Relaxed structures: P6/mmm TiB2(0001) on Pm-3m Ti3InN(111)

4 cells of TiB2(0001) on 1 of Ti3InN(111), with [2-1-10] along [10-1]; the film is strained by −2.4% and −2.4% in the plane and +0.6% along its normal. The learned potential PET-MAD placed the film on the substrate, for up to three pairs of terminations. DFT then relaxed up to 6 Å on each side of the interface, with the rest of the substrate held and the rest of the film rigid, and the same atoms of each slab alone.

The interface (32 B, 5 In, 5 N and 31 Ti atoms), relaxed in r2SCAN+rVV10:
73
Lattice="5.9093 0 0 -2.9547 5.1177 0 0 0 38.4" pbc="T T F"
N 0.002 0.005 7.432
Ti 1.501 0.871 8.214
Ti 4.408 0.872 8.21
Ti 2.956 3.39 8.208
In 0.003 3.419 8.318
N 2.956 1.711 9.493
In 0.004 0.008 10.749
Ti 2.959 0.003 10.71
Ti -1.474 2.563 10.703
Ti 1.478 2.565 10.713
N 0 3.414 11.905
Ti 0 1.706 13.113
In 2.955 1.706 13.113
Ti -1.477 4.265 13.113
Ti 1.477 4.265 13.113
N 5.903 0.001 14.33
Ti 1.496 0.868 15.497
Ti 4.393 0.87 15.498
Ti 2.946 3.38 15.495
In -0.008 3.412 15.633
N 2.944 1.706 16.761
In 2.945 5.117 17.709
Ti 2.945 0.068 18.113
Ti 1.526 2.524 18.113
Ti 4.363 2.524 18.113
B 1.474 0.856 19.731
B 4.416 0.856 19.732
B -0.009 1.718 19.727
B -0.009 3.411 19.694
B 2.945 3.404 19.731
B -1.475 4.257 19.728
B 1.457 4.258 19.727
B 2.945 1.705 19.78
Ti 1.465 2.56 21.341
Ti 4.426 2.559 21.341
Ti -0.009 5.113 21.341
Ti 2.946 5.117 21.363
B 1.469 0.852 22.974
B 4.423 0.852 22.974
B -0.009 1.704 22.977
B 2.946 1.705 22.977
B -0.009 3.411 22.973
B 2.946 3.41 22.974
B -1.486 4.263 22.976
B 1.469 4.264 22.977
Ti 1.469 2.558 24.595
Ti 4.424 2.558 24.595
Ti -0.008 5.116 24.595
Ti 2.946 5.116 24.595
B 1.469 0.852 26.214
B 4.423 0.852 26.214
B -0.008 1.705 26.214
B 2.946 1.705 26.214
B -0.008 3.41 26.214
B 2.946 3.41 26.214
B -1.486 4.263 26.214
B 1.469 4.263 26.214
Ti 1.468 2.557 27.826
Ti 4.423 2.557 27.826
Ti -0.009 5.116 27.826
Ti 2.945 5.116 27.826
B 1.466 0.851 29.444
B 4.421 0.851 29.444
B -0.011 1.703 29.443
B 2.943 1.703 29.443
B -0.011 3.41 29.444
B 2.944 3.41 29.444
B -1.488 4.262 29.443
B 1.466 4.262 29.443
Ti 1.466 2.557 31.047
Ti 4.421 2.557 31.047
Ti -0.011 5.116 31.047
Ti 2.943 5.116 31.047

The strained slab of P6/mmm TiB2(0001) alone (32 B and 16 Ti atoms), relaxed in r2SCAN+rVV10:
48
Lattice="5.9093 0 0 -2.9547 5.1177 0 0 0 25.6" pbc="T T F"
B 1.472 0.851 7.157
B 4.427 0.851 7.157
B -0.011 1.707 7.158
B 2.944 1.707 7.158
B -0.005 3.409 7.157
B 2.949 3.409 7.157
B -1.488 4.266 7.158
B 1.466 4.266 7.158
Ti 1.469 2.558 8.678
Ti 4.424 2.558 8.678
Ti -0.008 5.117 8.678
Ti 2.947 5.117 8.678
B 1.47 0.852 10.34
B 4.424 0.852 10.34
B -0.008 1.705 10.339
B 2.946 1.706 10.339
B -0.008 3.411 10.34
B 2.947 3.411 10.34
B -1.486 4.264 10.339
B 1.469 4.264 10.339
Ti 1.469 2.558 11.967
Ti 4.424 2.558 11.967
Ti -0.008 5.117 11.967
Ti 2.947 5.117 11.967
B 1.469 0.852 13.586
B 4.424 0.852 13.586
B -0.008 1.705 13.586
B 2.947 1.705 13.586
B -0.008 3.411 13.586
B 2.947 3.411 13.586
B -1.485 4.264 13.586
B 1.469 4.264 13.586
Ti 1.469 2.558 15.197
Ti 4.423 2.558 15.197
Ti -0.009 5.117 15.197
Ti 2.946 5.117 15.197
B 1.467 0.851 16.816
B 4.421 0.851 16.816
B -0.011 1.704 16.815
B 2.944 1.704 16.815
B -0.011 3.41 16.816
B 2.944 3.41 16.816
B -1.488 4.263 16.815
B 1.467 4.263 16.815
Ti 1.466 2.558 18.419
Ti 4.421 2.558 18.419
Ti -0.011 5.117 18.419
Ti 2.944 5.117 18.419

The interface (32 B, 5 In, 5 N and 31 Ti atoms), relaxed in r2SCAN+rVV10:
73
Lattice="5.9093 0 0 -2.9547 5.1177 0 0 0 38.4" pbc="T T F"
In 2.972 1.718 7.419
Ti 0.015 1.659 7.84
Ti -1.512 4.305 7.85
Ti 1.537 4.296 7.833
N -0.004 0.007 9.052
Ti 1.508 0.877 10.143
Ti 2.96 3.38 10.147
Ti 4.402 0.878 10.15
In 0.006 3.42 10.206
N 2.955 1.707 11.392
In 0 0 12.565
Ti 2.955 0 12.565
Ti -1.477 2.559 12.565
Ti 1.477 2.559 12.565
N -0.002 3.411 13.762
Ti 0 1.717 14.975
In 2.955 1.703 14.979
Ti -1.468 4.256 14.977
Ti 1.465 4.255 14.975
N 2.95 5.116 16.14
Ti 1.442 0.827 17.387
Ti 4.464 0.828 17.396
In -0.004 3.408 17.428
Ti 2.954 3.446 17.387
N 2.947 1.703 18.5
Ti 2.946 0.051 19.824
Ti 1.514 2.53 19.821
Ti 4.378 2.53 19.824
Ti 2.948 5.114 19.859
B 1.474 0.853 21.425
B 4.421 0.852 21.424
B -0.007 1.705 21.405
B -0.008 3.409 21.395
B 2.947 3.405 21.425
B -1.482 4.261 21.405
B 1.468 4.261 21.405
B 2.947 1.703 21.468
Ti 1.465 2.559 23.05
Ti 4.429 2.558 23.049
Ti -0.007 5.109 23.049
Ti 2.947 5.115 23.042
B 1.47 0.85 24.671
B 4.424 0.85 24.671
B -0.008 1.703 24.671
B 2.947 1.703 24.671
B -0.008 3.409 24.671
B 2.947 3.409 24.671
B -1.485 4.262 24.671
B 1.47 4.262 24.671
Ti 1.47 2.556 26.29
Ti 4.424 2.556 26.29
Ti -0.008 5.115 26.29
Ti 2.947 5.115 26.29
B 1.47 0.849 27.899
B 4.424 0.849 27.899
B -0.008 1.702 27.899
B 2.947 1.702 27.899
B -0.008 3.408 27.899
B 2.947 3.408 27.899
B -1.485 4.261 27.899
B 1.47 4.261 27.899
Ti 1.468 2.554 29.543
Ti 4.423 2.554 29.543
Ti -0.009 5.112 29.543
Ti 2.946 5.112 29.543
B 1.467 0.847 31.075
B 4.422 0.847 31.075
B -0.009 1.7 31.075
B 2.946 1.7 31.075
B -0.01 3.406 31.075
B 2.944 3.406 31.075
B -1.486 4.259 31.075
B 1.468 4.259 31.075

The strained slab of P6/mmm TiB2(0001) alone (32 B and 16 Ti atoms), relaxed in r2SCAN+rVV10:
48
Lattice="5.9093 0 0 -2.9547 5.1177 0 0 0 25.6" pbc="T T F"
Ti 1.481 2.55 7.195
Ti 4.436 2.55 7.195
Ti 0.004 5.109 7.195
Ti 2.958 5.109 7.195
B 1.481 0.844 8.755
B 4.436 0.844 8.755
B 0.003 1.697 8.755
B 2.958 1.697 8.755
B 0.004 3.403 8.755
B 2.959 3.403 8.755
B -1.474 4.256 8.755
B 1.481 4.256 8.755
Ti 1.481 2.55 10.387
Ti 4.436 2.55 10.387
Ti 0.004 5.109 10.387
Ti 2.958 5.109 10.387
B 1.481 0.844 12.013
B 4.436 0.844 12.013
B 0.004 1.697 12.013
B 2.958 1.697 12.013
B 0.004 3.403 12.013
B 2.958 3.403 12.013
B -1.474 4.256 12.013
B 1.481 4.256 12.013
Ti 1.481 2.55 13.632
Ti 4.436 2.55 13.632
Ti 0.004 5.109 13.632
Ti 2.958 5.109 13.632
B 1.481 0.843 15.242
B 4.435 0.843 15.242
B 0.003 1.696 15.241
B 2.958 1.696 15.241
B 0.003 3.402 15.242
B 2.958 3.402 15.242
B -1.474 4.255 15.241
B 1.481 4.255 15.241
Ti 1.479 2.547 16.885
Ti 4.434 2.547 16.885
Ti 0.002 5.106 16.885
Ti 2.957 5.106 16.885
B 1.478 0.841 18.418
B 4.433 0.841 18.418
B 0.002 1.694 18.417
B 2.957 1.694 18.417
B 0.001 3.4 18.418
B 2.956 3.4 18.418
B -1.475 4.253 18.417
B 1.48 4.253 18.417
